Relaxed surfaces of Sc6O5N (C2/m)

Miller indices refer to the conventional cell with roughly a = 5.5 Å, b = 9.5 Å, c = 5.4 Å, beta = 109.5°. A slab's termination, or an adsorbate's site, needn't be the most stable one. Unless it was free, the lattice is the bulk crystal's, which may come from another functional.

A (10-1) slab (5 N, 25 O and 30 Sc atoms), relaxed in r2SCAN:
60
Lattice="6.3039 0 0 0 9.4504 0 0 0 23.9213" pbc="T T F"
N 1.592 4.725 7.435
O 1.609 1.572 7.465
O 4.713 1.565 7.489
O 4.729 4.725 7.506
O 1.609 7.878 7.465
O 4.713 7.885 7.489
Sc 0.015 0 7.589
Sc 3.155 0 7.573
Sc 0.058 3.187 7.575
Sc 3.112 3.191 7.567
Sc 0.058 6.263 7.575
Sc 3.112 6.259 7.567
N 0.01 0 9.733
Sc 1.547 1.539 9.702
Sc 4.783 1.533 9.711
O 3.171 3.138 9.741
Sc 1.578 4.725 9.681
O 3.171 6.313 9.741
Sc 1.547 7.912 9.702
Sc 4.783 7.917 9.711
O 3.169 0 9.751
O 0.005 3.15 9.751
Sc 4.751 4.725 9.762
O 0.005 6.3 9.751
Sc 0.012 0 11.902
Sc 3.168 0 12.019
O 1.59 1.588 11.961
O 4.742 1.584 11.961
Sc 3.202 3.19 11.965
Sc 6.282 3.19 11.956
O 1.59 4.725 11.961
N 4.742 4.725 11.961
Sc 3.202 6.26 11.965
Sc 6.282 6.26 11.956
O 1.59 7.862 11.961
O 4.742 7.866 11.961
O 0.011 0 14.17
N 3.17 0 14.189
Sc 1.633 1.539 14.219
Sc 4.701 1.533 14.21
O 0.009 3.138 14.18
O 3.175 3.15 14.17
Sc 1.602 4.725 14.24
Sc 4.733 4.725 14.16
O 0.009 6.313 14.18
O 3.175 6.3 14.17
Sc 1.633 7.912 14.219
Sc 4.701 7.917 14.21
Sc 0.025 0 16.349
Sc 3.165 0 16.332
Sc 3.122 3.187 16.347
Sc 3.122 6.263 16.347
O 4.771 1.565 16.433
Sc 0.068 3.191 16.354
O 4.754 4.725 16.415
Sc 0.068 6.259 16.354
O 4.771 7.885 16.433
O 1.571 1.572 16.456
N 1.588 4.725 16.486
O 1.571 7.878 16.456

A (131) slab (5 N, 25 O and 30 Sc atoms), relaxed in r2SCAN:
60
Lattice="7.0486 0 0 -2.826 8.4462 0 0 0 23.9357" pbc="T T F"
N 4.914 6.35 7.441
O 2.089 0.729 7.482
O -0.684 2.124 7.506
O 3.486 3.535 7.478
O 0.698 4.918 7.513
O 2.115 7.749 7.5
Sc 4.222 1.423 7.592
Sc 1.394 2.828 7.572
Sc 5.593 4.293 7.574
Sc 2.871 5.66 7.569
Sc -0.074 7.026 7.575
Sc -2.803 8.392 7.561
Sc 2.158 0.728 9.712
N 4.22 1.418 9.729
Sc 6.276 2.111 9.724
O 1.382 2.828 9.736
Sc 3.533 3.485 9.712
O 2.799 5.647 9.745
Sc -2.122 6.344 9.688
Sc 2.074 7.805 9.724
O 7.041 0.016 9.75
O -1.416 4.234 9.754
Sc 0.681 4.946 9.771
O -0.013 7.049 9.757
Sc 4.211 1.422 11.895
Sc 7.043 0.013 12.041
O 2.103 0.717 11.968
O 6.323 2.122 11.97
Sc 1.379 2.877 11.968
O 3.521 3.537 11.974
Sc -1.373 4.255 11.966
N 0.69 4.941 11.968
Sc 2.752 5.626 11.97
O 4.907 6.345 11.961
Sc 0.001 7.004 11.968
O 2.105 7.759 11.965
N 7.034 0.017 14.207
Sc 2.048 0.707 14.224
O 4.213 1.419 14.185
Sc -0.695 2.076 14.211
O 1.392 2.832 14.179
Sc 3.502 3.538 14.248
O 5.629 4.234 14.191
Sc 0.698 4.936 14.165
O 2.795 5.647 14.182
Sc 4.895 6.396 14.224
O -0.003 7.053 14.2
Sc 2.151 7.77 14.212
Sc 7.032 0.012 16.344
Sc 4.182 1.489 16.374
O 6.313 2.133 16.435
Sc 1.454 2.856 16.361
Sc 5.557 4.221 16.367
O 0.681 4.963 16.423
Sc 2.835 5.588 16.362
Sc -0.015 7.053 16.363
O 2.064 7.757 16.429
O 2.116 0.706 16.454
N 3.514 3.531 16.495
O -2.107 6.346 16.457

A (11-1) slab (3 N, 15 O and 18 Sc atoms), relaxed in r2SCAN:
36
Lattice="5.4547 0 0 -1.8159 6.0367 0 0 0 26.8811" pbc="T T F"
Sc 0.234 3.377 7.514
O 1.05 5.143 8.198
O 1.832 2.323 8.25
Sc 3.562 1.137 8.627
Sc 2.862 4.15 8.741
N -0.849 3.009 9.362
O 5.4 0.005 9.5
Sc 0.846 1.891 10.044
Sc -0.015 4.933 10.053
O 2.748 0.848 10.71
O 1.844 3.822 10.742
Sc 3.684 2.755 11.341
Sc 2.699 5.738 11.481
O 0.012 1.645 12.106
O -0.907 4.65 12.106
Sc 1.865 0.511 12.775
Sc 0.946 3.614 12.793
O 2.732 2.463 13.441
N 1.824 5.481 13.441
Sc 4.517 1.312 14.089
Sc 3.598 4.414 14.106
O 0.916 0.275 14.775
O -0.004 3.28 14.775
Sc 0.949 5.224 15.4
Sc 1.78 2.17 15.54
O 3.62 1.103 16.139
O 2.715 4.077 16.171
Sc -0.838 3.035 16.838
Sc -1.792 6.029 16.828
O 0.063 4.92 17.381
N 0.857 1.916 17.52
Sc 2.602 0.775 18.14
Sc 1.902 3.788 18.254
O 3.631 2.602 18.631
O 2.597 5.819 18.683
Sc -0.226 1.548 19.367

A (110) slab (3 N, 15 O and 18 Sc atoms), relaxed in r2SCAN with the first 14 atoms held:
36
Lattice="5.4547 0 0 0.9071 5.3853 0 0 0 28.0205" pbc="T T F"
O 0.916 2.627 11.539
Sc 4.578 3.884 11.966
O 2.739 5.089 12.295
Sc 5.443 0.885 12.689
O 3.634 2.17 13.039
Sc 1.778 3.437 13.43
N 5.463 4.631 13.797
Sc 2.785 0.439 14.164
O 0.929 1.706 14.555
Sc 4.575 2.99 14.905
O 2.732 4.172 15.3
Sc 6.347 5.377 15.629
O 3.647 1.248 16.055
Sc 1.855 2.505 16.481
Sc 1.668 5.211 7.495
O 4.545 1.017 7.948
Sc 2.816 2.22 8.093
O 0.904 3.595 8.612
Sc 4.467 4.781 8.874
N 1.796 0.646 9.237
Sc 5.521 1.881 9.599
O 3.631 3.054 10.039
Sc 1.862 4.371 10.379
O 4.552 0.179 10.778
Sc 2.701 1.372 11.096
O 5.475 3.696 16.838
Sc 3.642 4.88 17.168
O 0.942 0.816 17.585
Sc 4.499 2.007 17.982
N 2.752 3.245 18.348
Sc 1.023 4.513 18.79
O 3.656 0.232 18.926
Sc 1.738 1.628 19.545
O 5.499 2.882 19.646
Sc 3.709 4.02 20.12
O 2.127 5.253 20.352
